Relaxed structures: Fm-3m CoSi2(111) on Pnma YScO3(110)

9 cells of CoSi2(111) on 2 of YScO3(110), with [1-10] along [001]; the film is strained by −0.1% and −3.8% in the plane and +1.8% along its normal. The learned potential PET-MAD placed the film on the substrate, for up to three pairs of terminations. DFT then relaxed up to 6 Å on each side of the interface, with the rest of the substrate held and the rest of the film rigid, and the same atoms of each slab alone.

The interface (36 Co, 96 O, 32 Sc, 72 Si and 32 Y atoms), relaxed in r2SCAN+rVV10:
268
Lattice="-10.8338 0 0 -5.4169 -9.7409 0 0 0 44.8" pbc="T T F"
Y -10.9 -9.234 7.136
Y -5.483 -9.234 7.136
O -9.964 -1.461 7.224
O -4.547 -1.461 7.224
O -12.98 -9.452 7.303
O -7.563 -9.452 7.303
O -11.555 -7.115 7.637
O -6.138 -7.115 7.637
Sc -13.368 -7.654 8.304
Sc -7.951 -7.654 8.304
Sc -10.744 -2.869 8.334
Sc -5.327 -2.869 8.334
O -15.152 -8.819 8.893
O -9.735 -8.819 8.893
Y -8.34 -0.958 9.011
Y -2.923 -0.958 9.011
O -8.781 -5.993 9.09
O -3.364 -5.993 9.09
O -11.68 -4.328 9.417
O -6.263 -4.328 9.417
O -9.17 -3.018 9.469
O -3.753 -3.018 9.469
O -11.589 -1.462 9.53
O -6.172 -1.462 9.53
Y -10.835 -6.389 9.622
Y -5.418 -6.389 9.622
O -12.514 -8.376 9.961
O -7.097 -8.376 9.961
Sc -8.068 -4.561 10.391
Sc -2.651 -4.561 10.391
Sc -10.834 -9.437 10.608
Sc -5.417 -9.437 10.608
O -9.188 -0.772 11.11
O -3.771 -0.772 11.11
O -10.143 -7.656 11.434
O -4.726 -7.656 11.434
Y -10.721 -2.823 11.395
Y -5.304 -2.823 11.395
O -12.497 -6.005 11.612
O -7.08 -6.005 11.612
O -9.735 -4.797 11.722
O -4.318 -4.797 11.722
O -7.421 -3.138 11.918
O -2.004 -3.138 11.918
Y -13.441 -7.997 11.983
Y -8.024 -7.997 11.983
O -6.468 -0.264 12.255
O -1.051 -0.264 12.255
Sc -10.834 -6.229 12.812
Sc -5.417 -6.229 12.812
Sc -8.125 -1.359 12.812
Sc -2.708 -1.359 12.812
O -9.809 -2.436 13.392
O -4.392 -2.436 13.392
O -14.244 -9.312 13.705
O -8.827 -9.312 13.705
Y -8.228 -4.419 13.674
Y -2.811 -4.419 13.674
O -11.859 -7.69 13.922
O -6.442 -7.69 13.922
O -9.151 -6.445 14.016
O -3.734 -6.445 14.016
O -11.536 -4.824 14.233
O -6.119 -4.824 14.233
Y -10.936 -9.716 14.264
Y -5.519 -9.716 14.264
O -7.1 -1.958 14.546
O -1.683 -1.958 14.546
Sc -13.542 -7.906 15.126
Sc -8.125 -7.906 15.126
Sc -10.834 -3.035 15.126
Sc -5.417 -3.035 15.126
O -9.151 -4.112 15.706
O -3.734 -4.112 15.706
Y -10.731 -6.095 15.988
Y -5.314 -6.095 15.988
O -10.132 -1.247 16.019
O -4.715 -1.247 16.019
O -12.517 -9.366 16.236
O -7.1 -9.366 16.236
O -15.225 -8.121 16.33
O -9.809 -8.121 16.33
O -12.84 -6.5 16.547
O -7.423 -6.5 16.547
Y -8.023 -1.652 16.578
Y -2.606 -1.652 16.578
O -11.859 -3.635 16.86
O -6.442 -3.635 16.86
Sc -10.834 -9.582 17.44
Sc -5.417 -9.582 17.44
Sc -8.125 -4.712 17.44
Sc -2.708 -4.712 17.44
O -9.808 -5.789 18.02
O -4.392 -5.789 18.02
Y -13.645 -7.772 18.302
Y -8.228 -7.772 18.302
O -8.827 -2.924 18.333
O -3.41 -2.924 18.333
O -6.442 -1.302 18.55
O -1.025 -1.302 18.55
O -9.151 -0.057 18.644
O -3.734 -0.057 18.644
O -11.536 -8.176 18.861
O -6.119 -8.176 18.861
Y -10.936 -3.328 18.892
Y -5.519 -3.328 18.892
O -12.517 -5.311 19.174
O -7.1 -5.311 19.174
Sc -10.834 -6.388 19.754
Sc -5.417 -6.388 19.754
Sc -8.125 -1.518 19.754
Sc -2.708 -1.518 19.754
O -9.223 -7.531 20.306
O -14.593 -7.507 20.368
Y -10.707 -9.495 20.622
Y -5.279 -9.451 20.649
O -10.155 -4.597 20.685
O -4.724 -4.644 20.709
O -7.041 -2.962 20.816
O -1.641 -2.92 20.912
O -9.76 -1.715 21.014
O -4.372 -1.746 20.959
O -1.988 -0.093 21.077
Y -8.023 -4.932 21.247
O -7.416 -0.108 21.165
Y -13.428 -4.923 21.264
O -6.492 -6.982 21.36
O -11.863 -6.88 21.477
Sc -13.442 -8.055 21.948
Sc -8.124 -8.066 21.918
Sc -10.806 -3.205 22.201
Sc -5.436 -3.201 22.179
O -9.633 -9.241 22.731
O -15.02 -9.115 22.794
Y -2.689 -1.418 22.799
Y -8.354 -1.404 22.945
O -8.802 -6.397 23.028
O -14.136 -6.282 23.096
O -6.554 -4.689 23.076
O -9.001 -3.506 23.146
O -3.589 -3.443 23.11
O -11.933 -4.616 23.219
Y -5.519 -6.619 23.288
O -6.246 -1.759 23.4
O -11.435 -1.63 23.363
O -6.911 -8.55 23.52
O -12.073 -8.598 23.638
Y -11.009 -6.546 23.554
Sc -5.328 -0.341 24.308
Sc -0.167 -0.005 24.43
Sc -8.104 -4.803 24.477
Sc -2.725 -4.698 24.455
O -3.25 -0.641 24.891
Y -13.616 -8.341 25.087
Y -8.301 -7.982 25.108
O -4.827 -7.712 25.073
O -9.21 -0.616 25.21
O -6.833 -6.291 25.286
O -9.663 -6.173 25.409
O -12.735 -6.332 25.482
Si -5.749 -7.115 26.388
Si -2.665 -0.652 26.528
Si -4.365 -3.808 26.672
Si -7.728 -3.35 26.943
Si -9.604 -0.388 26.946
Si -5.97 -0.053 26.966
Si -9.692 -6.489 27.103
Si -11.531 -3.498 27.114
Si -13.147 -6.581 27.176
Co -6.394 -9.099 27.328
Co -9.404 -8.734 27.631
Co -2.744 -2.543 27.568
Co -5.755 -2.268 27.589
Co -4.489 -5.809 27.656
Co -7.537 -5.604 27.65
Co -13.267 -8.818 27.753
Co -9.638 -2.424 27.771
Co -11.415 -5.529 28.066
Si -15.206 -7.939 28.399
Si -11.592 -1.421 28.377
Si -7.732 -1.282 28.426
Si -11.37 -7.779 28.51
Si -7.701 -7.642 28.515
Si -2.605 -4.602 28.495
Si -9.428 -4.528 28.48
Si -5.949 -4.332 28.533
Si -4.154 -1.068 28.554
Si -6.096 -9.071 29.757
Si -2.482 -2.486 29.915
Si -13.277 -8.871 30.04
Si -9.534 -8.787 30.016
Si -4.284 -5.74 29.959
Si -7.723 -5.589 29.988
Si -9.634 -2.395 30.029
Si -5.943 -2.293 29.967
Si -11.445 -5.668 30.236
Co -4.416 -7.872 30.732
Co -11.524 -1.36 30.724
Co -11.427 -7.808 30.813
Co -7.64 -7.741 30.775
Co -13.33 -4.591 30.779
Co -9.589 -4.556 30.768
Co -5.954 -4.428 30.786
Co -7.817 -1.29 30.75
Co -4.131 -1.2 30.796
Si -13.326 -6.746 31.582
Si -9.564 -6.696 31.604
Si -11.46 -3.461 31.598
Si -7.806 -3.396 31.613
Si -4.2 -3.33 31.649
Si -9.674 -0.245 31.582
Si -6.011 -0.185 31.62
Si -2.371 -0.11 31.64
Si -5.998 -6.526 31.664
Si -15.037 -7.769 33.099
Si -11.426 -7.769 33.099
Si -7.814 -7.769 33.099
Si -13.231 -4.522 33.099
Si -9.62 -4.522 33.099
Si -6.009 -4.522 33.099
Si -11.426 -1.275 33.099
Si -7.814 -1.275 33.099
Si -4.203 -1.275 33.099
Co -13.233 -6.652 33.915
Co -9.622 -6.652 33.915
Co -6.01 -6.652 33.915
Co -11.427 -3.405 33.915
Co -7.816 -3.405 33.915
Co -4.205 -3.405 33.915
Co -9.622 -0.158 33.915
Co -6.011 -0.158 33.915
Co -2.399 -0.158 33.915
Si -13.231 -8.785 34.732
Si -9.62 -8.785 34.732
Si -6.009 -8.785 34.732
Si -11.426 -5.537 34.732
Si -7.814 -5.537 34.732
Si -4.203 -5.537 34.732
Si -9.62 -2.291 34.732
Si -6.009 -2.291 34.732
Si -2.397 -2.291 34.732
Si -13.232 -6.653 36.213
Si -9.621 -6.653 36.213
Si -6.009 -6.653 36.213
Si -11.426 -3.406 36.213
Si -7.815 -3.406 36.213
Si -4.204 -3.406 36.213
Si -9.621 -0.159 36.213
Si -6.009 -0.159 36.213
Si -2.398 -0.159 36.213
Co -13.234 -8.794 37.041
Co -9.622 -8.794 37.041
Co -6.011 -8.794 37.041
Co -11.428 -5.547 37.041
Co -7.817 -5.547 37.041
Co -4.205 -5.547 37.041
Co -9.622 -2.3 37.041
Co -6.011 -2.3 37.041
Co -2.4 -2.3 37.041
Si -15.039 -7.681 37.696
Si -11.428 -7.681 37.696
Si -7.816 -7.681 37.696
Si -13.233 -4.434 37.696
Si -9.622 -4.434 37.696
Si -6.011 -4.434 37.696
Si -11.428 -1.187 37.696
Si -7.816 -1.187 37.696
Si -4.205 -1.187 37.696

The strained slab of Fm-3m CoSi2(111) alone (36 Co and 72 Si atoms), relaxed in r2SCAN+rVV10:
108
Lattice="-10.8338 0 0 -5.4169 -9.7409 0 0 0 24" pbc="T T F"
Si -13.273 -6.744 6.591
Si -9.662 -6.744 6.591
Si -6.051 -6.744 6.591
Si -11.468 -3.497 6.591
Si -7.856 -3.497 6.591
Si -4.245 -3.497 6.591
Si -9.662 -0.25 6.591
Si -6.051 -0.25 6.591
Si -2.439 -0.25 6.591
Co -13.28 -8.876 7.316
Co -9.669 -8.876 7.316
Co -6.058 -8.876 7.316
Co -11.474 -5.629 7.316
Co -7.863 -5.629 7.316
Co -4.252 -5.629 7.316
Co -9.669 -2.382 7.316
Co -6.058 -2.382 7.316
Co -2.446 -2.382 7.316
Si -15.085 -7.764 8.133
Si -11.474 -7.764 8.133
Si -7.863 -7.764 8.133
Si -13.28 -4.518 8.133
Si -9.669 -4.518 8.133
Si -6.057 -4.518 8.133
Si -11.474 -1.271 8.133
Si -7.863 -1.271 8.133
Si -4.252 -1.271 8.133
Si -13.272 -8.886 9.614
Si -9.661 -8.886 9.614
Si -6.05 -8.886 9.614
Si -11.467 -5.638 9.614
Si -7.855 -5.639 9.614
Si -4.244 -5.639 9.614
Si -9.661 -2.392 9.614
Si -6.05 -2.392 9.614
Si -2.438 -2.392 9.614
Co -15.08 -7.768 10.444
Co -11.469 -7.768 10.444
Co -7.858 -7.768 10.444
Co -13.275 -4.521 10.444
Co -9.664 -4.521 10.444
Co -6.052 -4.521 10.444
Co -11.469 -1.274 10.444
Co -7.858 -1.274 10.444
Co -4.247 -1.274 10.444
Si -13.28 -6.647 11.239
Si -9.669 -6.647 11.239
Si -6.058 -6.647 11.239
Si -11.474 -3.4 11.239
Si -7.863 -3.4 11.239
Si -4.252 -3.4 11.239
Si -9.669 -0.153 11.239
Si -6.058 -0.153 11.239
Si -2.446 -0.153 11.239
Si -15.056 -7.748 12.739
Si -11.445 -7.748 12.739
Si -7.834 -7.748 12.739
Si -13.251 -4.501 12.739
Si -9.639 -4.501 12.739
Si -6.028 -4.501 12.739
Si -11.445 -1.254 12.739
Si -7.834 -1.254 12.739
Si -4.223 -1.254 12.739
Co -13.253 -6.631 13.555
Co -9.641 -6.631 13.555
Co -6.03 -6.631 13.555
Co -11.447 -3.384 13.555
Co -7.836 -3.384 13.555
Co -4.224 -3.384 13.555
Co -9.641 -0.137 13.555
Co -6.03 -0.137 13.555
Co -2.419 -0.137 13.555
Si -13.251 -8.764 14.372
Si -9.64 -8.764 14.372
Si -6.028 -8.764 14.372
Si -11.445 -5.517 14.372
Si -7.834 -5.517 14.372
Si -4.223 -5.517 14.372
Si -9.64 -2.27 14.372
Si -6.028 -2.27 14.372
Si -2.417 -2.27 14.372
Si -13.252 -6.633 15.853
Si -9.64 -6.633 15.853
Si -6.029 -6.633 15.853
Si -11.446 -3.386 15.853
Si -7.835 -3.386 15.853
Si -4.223 -3.386 15.853
Si -9.64 -0.139 15.853
Si -6.029 -0.139 15.853
Si -2.418 -0.139 15.853
Co -13.253 -8.773 16.681
Co -9.642 -8.773 16.681
Co -6.03 -8.773 16.681
Co -11.447 -5.527 16.681
Co -7.836 -5.527 16.681
Co -4.225 -5.527 16.681
Co -9.642 -2.28 16.681
Co -6.03 -2.28 16.681
Co -2.419 -2.28 16.681
Si -15.058 -7.66 17.336
Si -11.447 -7.66 17.336
Si -7.836 -7.66 17.336
Si -13.253 -4.413 17.336
Si -9.641 -4.413 17.336
Si -6.03 -4.413 17.336
Si -11.447 -1.166 17.336
Si -7.836 -1.166 17.336
Si -4.224 -1.166 17.336

The interface (36 Co, 96 O, 32 Sc, 72 Si and 32 Y atoms), relaxed in r2SCAN+rVV10:
268
Lattice="-10.8338 0 0 -5.4169 -9.7409 0 0 0 44.8" pbc="T T F"
O -10.13 -4.105 6.983
O -4.713 -4.105 6.983
Y -8.175 -4.501 7.549
Y -2.758 -4.501 7.549
O -7.39 -2.464 7.514
O -1.973 -2.464 7.514
O -12.35 -6.513 7.693
O -6.933 -6.513 7.693
Sc -10.997 -2.94 8.232
Sc -5.58 -2.94 8.232
Sc -13.678 -7.674 8.512
Sc -8.261 -7.674 8.512
O -14.912 -9.241 8.732
O -9.495 -9.241 8.732
O -9.041 -5.954 9.202
O -3.624 -5.954 9.202
Y -8.155 -1.246 9.213
Y -2.738 -1.246 9.213
O -11.982 -4.269 9.466
O -6.566 -4.269 9.466
Y -11.162 -6.281 9.627
Y -5.745 -6.281 9.627
O -9.281 -3.13 9.567
O -3.864 -3.13 9.567
O -11.468 -1.423 9.728
O -6.051 -1.423 9.728
O -12.437 -8.303 9.935
O -7.02 -8.303 9.935
Sc -10.714 -9.415 10.49
Sc -5.297 -9.415 10.49
Sc -8.237 -4.559 10.665
Sc -2.82 -4.559 10.665
O -9.135 -0.759 11.225
O -3.718 -0.759 11.225
O -10.085 -7.608 11.381
O -4.668 -7.608 11.381
Y -10.758 -2.71 11.46
Y -5.341 -2.71 11.46
O -12.532 -6.032 11.671
O -7.115 -6.032 11.671
O -9.825 -4.734 11.901
O -4.408 -4.734 11.901
Y -13.404 -8.085 12.042
Y -7.987 -8.085 12.042
O -7.456 -3.145 12.009
O -2.039 -3.145 12.009
O -6.439 -0.256 12.292
O -1.022 -0.256 12.292
Sc -10.834 -6.229 12.9
Sc -5.417 -6.229 12.9
Sc -8.125 -1.359 12.9
Sc -2.708 -1.359 12.9
O -9.809 -2.436 13.48
O -4.392 -2.436 13.48
O -14.244 -9.312 13.793
O -8.827 -9.312 13.793
Y -8.228 -4.419 13.762
Y -2.811 -4.419 13.762
O -11.859 -7.69 14.01
O -6.442 -7.69 14.01
O -9.151 -6.445 14.104
O -3.734 -6.445 14.104
O -11.536 -4.824 14.321
O -6.119 -4.824 14.321
Y -10.936 -9.716 14.352
Y -5.519 -9.716 14.352
O -7.1 -1.958 14.634
O -1.683 -1.958 14.634
Sc -13.542 -7.906 15.214
Sc -8.125 -7.906 15.214
Sc -10.834 -3.035 15.214
Sc -5.417 -3.035 15.214
O -9.151 -4.112 15.794
O -3.734 -4.112 15.794
Y -10.731 -6.095 16.076
Y -5.314 -6.095 16.076
O -10.132 -1.247 16.107
O -4.715 -1.247 16.107
O -12.517 -9.366 16.324
O -7.1 -9.366 16.324
O -15.225 -8.121 16.418
O -9.809 -8.121 16.418
O -12.84 -6.5 16.635
O -7.423 -6.5 16.635
Y -8.023 -1.652 16.666
Y -2.606 -1.652 16.666
O -11.859 -3.635 16.948
O -6.442 -3.635 16.948
Sc -10.834 -9.582 17.528
Sc -5.417 -9.582 17.528
Sc -8.125 -4.712 17.528
Sc -2.708 -4.712 17.528
O -9.808 -5.789 18.108
O -4.392 -5.789 18.108
Y -13.645 -7.772 18.39
Y -8.228 -7.772 18.39
O -8.827 -2.924 18.421
O -3.41 -2.924 18.421
O -6.442 -1.302 18.638
O -1.025 -1.302 18.638
O -9.151 -0.057 18.732
O -3.734 -0.057 18.732
O -11.536 -8.176 18.949
O -6.119 -8.176 18.949
Y -10.936 -3.328 18.98
Y -5.519 -3.328 18.98
O -12.517 -5.311 19.262
O -7.1 -5.311 19.262
Sc -10.834 -6.388 19.842
Sc -5.417 -6.388 19.842
Sc -8.125 -1.518 19.842
Sc -2.708 -1.518 19.842
O -9.201 -7.559 20.478
O -14.582 -7.5 20.493
Y -10.738 -9.42 20.737
Y -5.283 -9.368 20.738
O -4.67 -4.61 20.706
O -10.165 -4.604 20.752
O -7.031 -2.973 20.884
O -1.687 -2.98 20.902
O -9.821 -1.652 21.059
O -4.386 -1.688 21.057
Y -13.41 -5.024 21.284
O -7.453 -0.138 21.315
O -1.951 -0.139 21.311
O -11.941 -7.03 21.437
Y -8.056 -4.909 21.504
O -6.331 -7.118 21.566
Sc -5.395 -3.217 22.073
Sc -10.869 -3.123 22.101
Sc -13.495 -8.119 22.246
Sc -8.035 -8.1 22.174
O -9.686 -9.206 22.922
O -15.21 -9.101 23.017
O -8.788 -6.43 23.026
Y -2.88 -1.438 22.952
O -6.312 -4.74 23.11
O -3.619 -3.49 23.141
O -9.065 -3.365 23.082
Y -8.34 -1.308 23.105
O -14.031 -6.314 23.162
O -11.814 -4.672 23.218
Y -10.949 -6.804 23.382
Y -5.34 -6.698 23.526
O -11.622 -1.778 23.598
O -6.172 -1.817 23.641
O -12.206 -8.662 23.819
O -6.934 -8.215 24.093
Sc -2.732 -4.717 24.412
Sc -5.399 -0.142 24.643
Sc -0.278 -0.154 24.657
Y -10.201 -3.773 24.997
Y -6.143 -3.542 25.038
Sc -8.348 -6.631 25.109
O -3.469 -1.181 25.06
O -10.208 -5.966 25.179
O -9.462 -1.431 25.197
O -4.58 -5.104 25.328
O -7.988 -4.627 25.43
O -12.372 -4.146 25.932
Si -2.895 -1.281 26.662
Si -9.748 -1.473 26.94
Si -6.272 -8.037 27.065
Si -4.516 -4.866 27.07
Si -13.478 -7.976 27.214
Si -9.925 -7.943 27.165
Si -8.048 -4.666 27.18
Si -6.287 -1.467 27.18
Si -11.65 -4.738 27.348
Co -0.932 -0.509 27.523
Co -2.723 -3.479 27.616
Co -4.508 -6.955 27.849
Co -8.035 -6.871 27.793
Co -9.866 -3.588 27.906
Co -6.2 -3.625 27.896
Co -8.064 -0.352 27.904
Co -4.512 -0.307 27.863
Co -11.718 -6.837 27.975
Si -15.374 -9.105 28.58
Si -8.066 -9.02 28.588
Si -13.567 -5.733 28.596
Si -11.69 -2.521 28.622
Si -4.433 -2.436 28.626
Si -11.71 -8.963 28.715
Si -9.82 -5.776 28.652
Si -6.268 -5.753 28.659
Si -8.046 -2.497 28.654
Si -2.677 -3.612 30.036
Si -0.883 -0.432 29.993
Si -8.052 -6.868 30.126
Si -4.489 -6.913 30.121
Si -11.69 -6.862 30.224
Si -9.87 -3.617 30.181
Si -6.242 -3.608 30.171
Si -8.092 -0.364 30.181
Si -4.445 -0.339 30.153
Co -15.38 -9.042 30.909
Co -8.014 -9.004 30.91
Co -13.54 -5.732 30.893
Co -11.725 -2.515 30.915
Co -4.422 -2.481 30.938
Co -11.695 -8.999 30.982
Co -9.866 -5.761 30.952
Co -6.249 -5.745 30.958
Co -8.063 -2.494 30.962
Si -13.547 -7.892 31.729
Si -9.851 -7.903 31.746
Si -11.704 -4.645 31.74
Si -8.067 -4.632 31.743
Si -9.907 -1.413 31.746
Si -6.274 -7.856 31.782
Si -4.469 -4.603 31.759
Si -6.253 -1.392 31.76
Si -2.644 -1.365 31.769
Si -15.28 -8.986 33.245
Si -11.669 -8.986 33.245
Si -8.058 -8.986 33.245
Si -13.475 -5.739 33.245
Si -9.863 -5.739 33.245
Si -6.252 -5.739 33.245
Si -11.669 -2.492 33.245
Si -8.058 -2.492 33.245
Si -4.446 -2.492 33.245
Co -13.476 -7.869 34.061
Co -9.865 -7.869 34.061
Co -6.254 -7.869 34.061
Co -11.671 -4.622 34.061
Co -8.059 -4.622 34.061
Co -4.448 -4.622 34.061
Co -9.865 -1.375 34.061
Co -6.254 -1.375 34.061
Co -2.643 -1.375 34.061
Si -11.669 -6.754 34.877
Si -8.058 -6.754 34.877
Si -4.447 -6.754 34.877
Si -9.863 -3.507 34.877
Si -6.252 -3.507 34.877
Si -2.641 -3.507 34.877
Si -8.058 -0.26 34.877
Si -4.447 -0.26 34.877
Si -0.835 -0.26 34.877
Si -13.475 -7.87 36.358
Si -9.864 -7.87 36.358
Si -6.253 -7.87 36.358
Si -11.67 -4.623 36.358
Si -8.059 -4.623 36.358
Si -4.447 -4.623 36.358
Si -9.864 -1.376 36.358
Si -6.253 -1.376 36.358
Si -2.642 -1.376 36.358
Co -11.671 -6.764 37.187
Co -8.06 -6.764 37.187
Co -4.449 -6.764 37.187
Co -9.866 -3.517 37.187
Co -6.254 -3.517 37.187
Co -2.643 -3.517 37.187
Co -8.06 -0.27 37.187
Co -4.449 -0.27 37.187
Co -0.837 -0.27 37.187
Si -15.282 -8.898 37.841
Si -11.671 -8.898 37.841
Si -8.059 -8.898 37.841
Si -13.476 -5.651 37.841
Si -9.865 -5.651 37.841
Si -6.254 -5.651 37.841
Si -11.671 -2.404 37.841
Si -8.059 -2.404 37.841
Si -4.448 -2.404 37.841
